Relaxed surfaces of Rb3Al11O18 (Cm)

Miller indices refer to the conventional cell with roughly a = 9.7 Å, b = 5.6 Å, c = 14.0 Å, beta = 94.1°. A slab's termination, or an adsorbate's site, needn't be the most stable one. Unless it was free, the lattice is the bulk crystal's, which may come from another functional.

A (001) slab (22 Al, 36 O and 6 Rb atoms), relaxed in r2SCAN+rVV10 with the first 34 atoms held:
64
Lattice="5.5757 0 0 0.003 9.6592 0 0 0 29.9197" pbc="T T F"
Al 1.369 0.827 12.575
Al 4.147 0.825 12.587
Al 2.757 3.23 12.575
Al 1.36 5.655 12.587
Al 4.159 5.657 12.575
Al 5.546 8.06 12.575
O 2.754 1.629 13.744
O 5.544 6.459 13.744
O 5.547 1.527 13.851
O 1.452 4.091 13.851
O 4.064 4.093 13.85
O 2.761 6.357 13.851
O 1.278 8.923 13.85
O 4.242 8.921 13.851
Al 5.544 3.238 14.396
Al 2.758 8.068 14.396
Al 5.548 0.016 14.977
Al 2.762 4.846 14.977
Al 2.756 1.629 15.557
Al 5.545 6.458 15.557
O 1.277 0.771 16.104
O 4.238 0.772 16.103
O 2.76 3.338 16.104
O 1.452 5.602 16.103
O 4.066 5.6 16.104
O 5.549 8.168 16.104
O 5.544 3.239 16.209
O 2.758 8.068 16.209
Al 5.546 1.633 17.371
Al 1.36 4.039 17.371
Al 4.16 4.038 17.38
Al 2.759 6.463 17.371
Al 1.374 8.868 17.38
Al 4.149 8.869 17.371
Rb 5.568 9.643 9.045
Rb 2.771 2.358 9.188
Rb 0.233 6.091 9.221
O 2.642 8.252 9.223
O 5.569 3.125 9.265
Al 2.751 8.092 10.91
Al 5.547 3.219 10.959
O 2.761 0.041 11.719
O 1.383 2.42 11.707
O 4.135 2.42 11.709
O 5.549 4.853 11.707
O 1.35 7.251 11.695
O 4.172 7.257 11.671
O 5.545 0.021 11.766
O 2.756 4.842 11.762
O 5.546 0.018 18.193
O 2.757 4.846 18.195
O 1.383 7.271 18.23
O 4.131 7.274 18.248
O 2.763 9.648 18.242
O 1.347 2.443 18.261
O 4.163 2.427 18.255
O 5.555 4.843 18.261
Al 2.754 1.606 19.002
Al 5.544 6.488 19.021
O 2.678 1.491 20.695
O 0.09 6.624 20.705
Rb 2.742 7.945 20.683
Rb 1.675 4.241 20.813
Rb 5.475 0.802 20.875

A (20-1) slab (33 Al, 54 O and 9 Rb atoms), relaxed in r2SCAN+rVV10 with the first 32 atoms held:
96
Lattice="5.5757 0 0 2.742 14.8371 0 0 0 29.1363" pbc="T T F"
Rb 2.965 4.971 12.513
O 5.541 11.013 12.773
O 2.758 11.081 12.904
Al 4.156 9.646 13.148
Al 6.933 9.657 13.154
Al 5.542 12.726 13.367
O 1.401 0.681 13.479
O 4.212 0.701 13.485
Rb 5.662 3.153 13.532
O 2.755 8.607 13.645
O 5.547 8.573 13.621
Al 2.756 14.442 13.957
O 5.475 5.711 14.304
O 4.063 12.962 14.357
O 7.025 12.962 14.355
Al 2.8 1.154 14.498
Al 2.759 11.65 14.701
Al 5.539 7.309 14.897
O 2.749 2.774 15.028
O 4.061 10.339 15.043
O 7.025 10.339 15.045
Al 2.754 8.852 15.441
O 2.756 14.694 15.754
O 5.547 14.74 15.788
O 4.141 7.776 15.922
O 6.952 7.753 15.914
Rb 2.855 5.278 15.96
Al 5.541 10.575 16.029
Al 6.933 13.648 16.246
Al 4.157 13.656 16.251
O 2.757 12.221 16.494
O 5.541 12.288 16.623
O 2.709 12.801 8.328
Rb 5.581 7.66 8.357
O 5.508 12.643 8.416
O 4.764 1.415 8.593
Rb 2.952 4.784 8.732
Al 4.086 11.548 8.75
O 1.851 2.321 8.809
Al 6.93 11.551 8.761
O 2.725 10.326 8.866
Al 8.236 14.544 8.939
O 5.512 10.308 9.015
Al 3.037 1.225 9.414
Al 5.858 2.562 9.615
O 2.726 7.411 9.578
O 4.26 14.635 9.761
O 5.409 4.196 9.918
O 6.796 14.474 9.965
Al 2.752 8.993 10.218
Al 5.47 13.29 10.183
O 6.815 11.927 10.581
O 4.185 11.955 10.561
Al 5.538 10.457 10.88
O 5.673 1.522 11.148
O 2.905 1.512 11.201
O 4.157 9.352 11.29
O 6.926 9.354 11.295
Rb 5.696 6.72 11.509
Al 2.72 12.221 11.552
Al 4.266 0.446 11.717
Al 1.471 0.467 11.693
O 5.484 13.823 11.963
O 2.749 13.914 12.072
O 2.737 9.41 17.288
O 5.485 9.487 17.417
Rb 2.107 2.116 17.722
Al 4.213 8.014 17.745
Al 7.01 8.035 17.705
Al 2.716 11.095 17.87
O 4.147 13.948 18.079
O 6.935 13.954 18.09
O 5.649 6.99 18.226
O 2.835 6.966 18.263
Al 5.54 12.893 18.539
O 4.185 11.371 18.832
O 6.807 11.394 18.815
Al 5.467 10.048 19.215
Al 2.757 14.326 19.183
O 6.801 8.87 19.429
O 2.624 4.324 19.596
O 4.232 8.735 19.595
O 5.678 1.038 19.854
Al 3.038 5.957 19.858
Al 5.814 7.279 20.017
Rb 5.563 3.719 20.295
O 5.508 13.025 20.382
Al 2.663 8.812 20.478
O 2.719 12.988 20.513
Al 6.923 11.786 20.646
O 4.594 6.264 20.653
Al 4.085 11.79 20.655
O 1.943 7.125 20.834
Rb 2.878 1.011 20.857
O 5.504 10.686 20.979
O 2.706 10.539 21.083

A (20-1) slab (55 Al, 90 O and 15 Rb atoms), relaxed in r2SCAN+rVV10 with the first 32 atoms held:
160
Lattice="5.5757 0 0 2.742 14.8371 0 0 0 38.2632" pbc="T T F"
Rb 5.752 3.39 17.077
O 2.751 9.433 17.336
O 5.544 9.5 17.468
Al 4.144 8.076 17.717
Al 6.942 8.065 17.712
Al 2.753 11.145 17.931
O 6.929 13.937 18.042
O 4.165 13.957 18.048
Rb 2.873 1.572 18.095
O 2.758 6.992 18.185
O 5.541 7.026 18.208
Al 5.543 12.861 18.52
O 2.685 4.13 18.867
O 4.235 11.381 18.918
O 6.85 11.381 18.92
Al 2.753 14.41 19.062
Al 5.545 10.069 19.264
Al 2.749 5.728 19.46
O 5.535 1.193 19.592
O 4.236 8.758 19.609
O 6.848 8.758 19.607
Al 5.54 7.271 20.005
O 5.542 13.113 20.317
O 2.757 13.159 20.351
Rb 5.641 3.697 20.524
O 1.351 6.195 20.485
O 4.163 6.172 20.478
Al 2.752 8.994 20.593
Al 4.143 12.067 20.81
Al 6.943 12.075 20.814
O 5.543 10.64 21.057
O 2.752 10.707 21.186
Rb 5.679 7.747 8.194
O 2.709 12.847 8.325
O 5.506 12.7 8.432
O 4.779 1.425 8.594
Al 4.081 11.604 8.748
O 1.867 2.286 8.776
O 2.717 10.381 8.846
Al 6.926 11.608 8.759
Rb 2.909 4.786 8.953
O 5.505 10.359 8.998
Al 8.247 14.575 8.955
Al 3.067 1.239 9.417
O 2.738 7.472 9.515
Al 5.888 2.575 9.585
O 4.254 14.649 9.806
O 5.497 4.222 9.853
O 6.806 14.497 9.989
Al 2.745 9.041 10.174
Al 5.47 13.324 10.213
O 4.177 11.99 10.571
O 6.814 11.962 10.588
Al 5.528 10.484 10.858
O 5.677 1.558 11.148
O 2.919 1.538 11.202
Rb 5.5 6.696 11.311
O 4.138 9.389 11.262
O 6.917 9.377 11.258
Al 2.714 12.26 11.569
Al 1.48 0.518 11.698
Al 4.275 0.482 11.736
O 5.488 13.863 12
O 2.755 13.955 12.108
O 5.526 11.025 12.752
O 2.738 11.08 12.903
Rb 2.711 5.719 13.139
Al 4.144 9.676 13.113
Al 6.925 9.672 13.109
Rb 5.558 3.23 13.418
Al 5.526 12.753 13.395
O 1.404 0.78 13.492
O 4.238 0.771 13.515
O 5.536 8.581 13.537
O 2.748 8.613 13.603
Al 2.781 14.498 13.979
O 5.506 5.808 14.143
O 4.04 12.976 14.349
O 7.022 12.971 14.341
Al 2.808 1.213 14.526
Al 2.742 11.663 14.715
Al 5.542 7.355 14.865
O 4.059 10.335 15.02
O 7.011 10.328 15.025
O 2.776 2.83 15.062
Al 2.751 8.872 15.436
O 2.757 14.704 15.762
O 5.543 14.747 15.762
O 6.961 7.743 15.885
O 4.136 7.77 15.891
Al 5.535 10.584 16.038
Rb 2.977 5.165 16.255
Al 4.156 13.672 16.272
Al 6.929 13.668 16.262
O 2.751 12.216 16.485
O 5.536 12.296 16.598
O 5.538 7.872 21.884
O 2.757 7.925 22.024
Al 1.368 6.51 22.293
Al 4.167 6.502 22.278
Al 5.534 9.583 22.51
Rb 0.025 0.063 22.599
O 4.129 12.365 22.611
O 6.935 12.363 22.614
Rb 2.905 2.28 22.748
O 2.772 5.449 22.758
O 5.558 5.444 22.753
Al 2.746 11.294 23.106
O 5.706 2.611 23.29
O 4.053 9.819 23.488
O 7.016 9.813 23.488
Al 5.524 12.867 23.627
Al 2.754 8.504 23.827
Al 5.618 4.142 23.992
O 5.563 14.489 24.144
O 1.451 7.189 24.161
O 4.061 7.181 24.155
Al 2.826 5.633 24.555
O 2.734 11.541 24.913
O 1.461 4.524 25.015
O 4.19 4.508 25.009
O 5.542 11.62 24.959
Al 5.541 7.423 25.139
Al 4.147 10.544 25.439
Al 6.912 10.489 25.409
O 2.742 9.072 25.611
O 5.525 9.152 25.748
Rb 1.687 1.566 25.961
O 2.793 6.204 26.394
O 5.52 6.281 26.505
Rb 7.086 13.777 26.472
Al 4.264 4.761 26.814
Al 1.49 4.854 26.793
Al 2.734 7.905 26.957
O 6.917 10.784 27.238
O 5.718 3.771 27.317
O 4.129 10.764 27.266
O 2.879 3.746 27.375
Al 5.532 9.693 27.667
O 4.202 8.158 27.937
O 6.828 8.196 27.916
Al 5.496 6.839 28.305
Al 2.727 11.126 28.352
O 1.27 5.666 28.519
O 2.63 1.135 28.722
O 4.292 5.495 28.707
O 2.665 12.723 28.919
Al 3.095 2.762 28.977
Al 5.856 4.088 29.111
O 5.523 9.809 29.504
Rb 5.448 12.852 29.481
Al 2.709 5.612 29.569
O 2.736 9.78 29.645
O 4.669 3.022 29.745
Rb 0.121 0.507 29.835
Al 4.109 8.578 29.767
Al 6.939 8.577 29.756
O 1.994 3.929 29.943
O 5.529 7.463 30.075
O 2.735 7.328 30.183
